Relaxed crystal structures

Sr2Ag(BO3)2 (C2/m), relaxed in r2SCAN:
{"group": "C2/m", "cell": {"a": 9.931, "b": 5.082, "c": 6.094, "beta": 115.69}, "sites": [["Ag", "2a", 0, 0, 0], ["Sr", "4i", 0.1997, 0, 0.7001], ["B", "4i", 0.4793, 0, 0.2476], ["O", "4i", 0.3291, 0, 0.1573], ["O", "8j", 0.0642, 0.2701, 0.2987]]}

Sr2TaMoO6 (P21/c), relaxed in r2SCAN:
{"group": "P2_1/n", "cell": {"a": 5.689, "b": 5.685, "c": 8.049, "beta": 90.06}, "sites": [["Mo", "2a", 0, 0, 0], ["Ta", "2d", 0, 0, 0.5], ["Sr", "4e", 0.5022, 0.9799, 0.2503], ["O", "4e", 0.0502, 0.008, 0.2558], ["O", "4e", 0.7127, 0.2254, 0.0263], ["O", "4e", 0.2262, 0.2864, 0.9744]]}

Sr2NbMoO6 (I4/m), relaxed in HSE06:
{"group": "I4/m", "cell": {"a": 5.65, "c": 8.091}, "sites": [["Mo", "2a", 0, 0, 0], ["Nb", "2b", 0, 0, 0.5], ["Sr", "4d", 0, 0.5, 0.25], ["O", "4e", 0, 0, 0.2556], ["O", "8h", 0.2147, 0.2981, 0]]}

Sr2NiMoO6 (I4/m), relaxed in r2SCAN:
{"group": "I4/m", "cell": {"a": 5.531, "c": 7.918}, "sites": [["Ni", "2a", 0, 0, 0], ["Mo", "2b", 0, 0, 0.5], ["Sr", "4d", 0, 0.5, 0.25], ["O", "4e", 0, 0, 0.2578], ["O", "8h", 0.2247, 0.2908, 0]]}

SrOsNbO6 (P312), relaxed in r2SCAN:
{"group": "P312", "cell": {"a": 5.272, "c": 5.331}, "sites": [["Sr", "1a", 0, 0, 0], ["Os", "1d", "1/3", "2/3", 0.5], ["Nb", "1f", "2/3", "1/3", 0.5], ["O", "6l", 0.3743, 0.9959, 0.2969]]}

Sr2NbMoO6 (C2), relaxed in r2SCAN:
{"group": "C2", "cell": {"a": 9.808, "b": 5.707, "c": 9.84, "beta": 109.27}, "sites": [["Sr", "2a", 0, 0, 0], ["Sr", "2b", 0, 0.499, 0.5], ["Sr", "4c", 0.2444, 0.507, 0.234], ["Nb", "4c", 0.1239, 0.0035, 0.372], ["Mo", "4c", 0.1252, 0.5045, 0.8754], ["O", "2a", 0, 0.445, 0], ["O", "2b", 0, 0.9448, 0.5], ["O", "4c", 0.0129, 0.2436, 0.7318], ["O", "4c", 0.0195, 0.755, 0.2434], ["O", "4c", 0.2303, 0.7638, 0.0102], ["O", "4c", 0.2342, 0.25, 0.5159], ["O", "4c", 0.2497, 0.0586, 0.2577]]}

Sr2NbMoO6 (P4/mcc), relaxed in r2SCAN:
{"group": "P4/mcc", "cell": {"a": 5.65, "c": 8.109}, "sites": [["Mo", "2b", 0, 0, 0], ["Nb", "2d", 0.5, 0.5, 0], ["Sr", "4f", 0, 0.5, 0.25], ["O", "2a", 0, 0, 0.25], ["O", "2c", 0.5, 0.5, 0.25], ["O", "8m", 0.2198, 0.2908, 0]]}

Sr2NbMoO6 (P4/mbm), relaxed in r2SCAN:
{"group": "P4/mbm", "cell": {"a": 5.663, "c": 8.054}, "sites": [["Mo", "2a", 0, 0, 0], ["Nb", "2b", 0, 0, 0.5], ["Sr", "4f", 0, 0.5, 0.2362], ["O", "4e", 0, 0, 0.2561], ["O", "4g", 0.2371, 0.7371, 0], ["O", "4h", 0.2897, 0.7897, 0.5]]}
